Relaxed surfaces of KBiSeMg2 (P2/m)

Miller indices refer to the conventional cell with roughly a = 7.8 Å, b = 4.6 Å, c = 8.2 Å, beta = 90.3°. A slab's termination, or an adsorbate's site, needn't be the most stable one. Unless it was free, the lattice is the bulk crystal's, which may come from another functional.

A (11-1) slab (6 Bi, 6 K, 12 Mg and 6 Se atoms), relaxed in r2SCAN+rVV10:
30
Lattice="9.1447 0 0 -2.3261 9.226 0 0 0 24.844" pbc="T T F"
Mg 6.832 5.126 8.275
Mg 2.115 5.201 8.277
Bi 4.53 6.629 8.358
K 4.66 0.151 8.542
Se -0.158 6.348 8.842
Bi 2.206 2.516 8.895
K 6.803 9.188 8.882
Se 6.787 2.798 9.253
Mg 4.471 3.918 9.966
Mg -0.055 3.779 10.108
Mg 4.547 6.975 11.25
Mg -0.166 6.857 11.473
Bi 2.189 8.402 11.936
Se 6.732 8.103 12.248
K 2.216 1.741 12.422
K 6.789 1.741 12.422
Se 4.519 4.606 12.596
Bi -0.083 4.306 12.908
Mg 2.273 5.851 13.371
Mg 6.704 5.733 13.594
Mg 2.161 8.929 14.736
Mg 6.78 8.79 14.878
Se 6.79 0.684 15.591
Bi 2.227 0.966 15.949
K 4.448 3.52 15.962
Se 2.264 6.361 16.002
K -0.227 3.331 16.302
Bi 6.721 6.08 16.486
Mg -0.009 7.508 16.567
Mg 4.419 7.582 16.569

A (001) slab (4 Bi, 4 K, 8 Mg and 4 Se atoms), relaxed in r2SCAN+rVV10 with the first 10 atoms held:
20
Lattice="4.6418 0 0 0 7.879 0 0 0 32.1711" pbc="T T F"
Mg 0 2.59 12.891
Mg 2.321 6.615 12.975
Se 2.321 1.312 13.612
Bi 0 5.28 13.884
K 0 0.035 16.086
K 2.321 3.974 16.086
Bi 0 2.668 18.287
Se 2.321 6.637 18.559
Mg 2.321 1.334 19.196
Mg 0 5.358 19.28
K 2.321 4.288 8.172
Bi 0 2.612 9.912
Se 2.321 6.59 10.329
Mg 2.321 1.277 10.82
Mg 0 5.331 11.01
Mg 0 2.717 21.16
Mg 2.321 6.562 21.289
Se 2.321 1.34 21.86
Bi 0 5.291 22.3
K 0 0.392 23.872

A (201) slab (6 Bi, 6 K, 12 Mg and 6 Se atoms), relaxed in r2SCAN+rVV10:
30
Lattice="4.6418 0 0 0 18.3553 0 0 0 24.8225" pbc="T T F"
Mg 2.321 1.627 8.207
Bi 0 3.093 8.462
Mg 0 11.079 8.502
K 2.321 5.755 8.683
Se 2.321 12.292 8.737
K 0 15.124 8.709
Bi 0 8.385 8.977
Se 2.321 17.601 9.137
Mg 0 0.454 9.97
Mg 2.321 9.542 10.104
Mg 0 3.441 11.365
Mg 2.321 12.708 11.355
Bi 0 14.124 12.03
Se 2.321 4.676 12.172
K 0 7.502 12.411
K 2.321 16.679 12.411
Se 2.321 10.327 12.65
Bi 0 0.879 12.792
Mg 2.321 2.295 13.468
Mg 0 11.562 13.457
Mg 2.321 5.461 14.719
Mg 0 14.549 14.853
Se 2.321 15.758 15.686
Bi 0 6.618 15.845
Se 2.321 2.711 16.086
K 2.321 9.248 16.14
K 0 18.235 16.114
Mg 0 3.924 16.321
Bi 0 11.91 16.361
Mg 2.321 13.376 16.616

A (100) slab (8 Bi, 8 K, 16 Mg and 8 Se atoms), relaxed in r2SCAN+rVV10:
40
Lattice="8.3056 0 0 0 9.2835 0 0 0 31.3179" pbc="T T F"
K 0.389 0 7.904
Se 2.327 2.25 9.208
Se 2.327 7.034 9.208
Mg 4.841 2.313 9.428
Mg 4.841 6.971 9.428
Bi 6.064 4.642 10.207
Bi 6.093 0 10.29
Mg 2.944 4.642 10.325
Mg 3.03 0 10.465
K 8.277 2.345 11.681
K 8.277 6.939 11.681
Mg 5.046 4.642 12.958
Bi 2.152 0 13.145
Mg 5.061 0 13.068
Bi 2.152 4.642 13.079
Se 5.784 2.322 14.301
Se 5.784 6.961 14.301
Mg 3.067 2.337 14.417
Mg 3.067 6.946 14.417
K 8.261 4.642 15.629
K 8.284 0 15.689
Mg 5.172 2.304 16.901
Mg 5.172 6.979 16.901
Se 2.456 2.319 17.017
Se 2.456 6.964 17.017
Bi 6.088 0 18.239
Mg 3.178 4.642 18.25
Bi 6.087 4.642 18.172
Mg 3.194 0 18.36
K 8.269 2.297 19.637
K 8.269 6.986 19.637
Mg 5.209 4.642 20.853
Mg 5.295 0 20.993
Bi 2.147 4.642 21.028
Bi 2.176 0 21.111
Mg 3.398 2.329 21.889
Mg 3.398 6.955 21.889
Se 5.913 2.392 22.109
Se 5.913 6.892 22.109
K 7.85 4.642 23.414
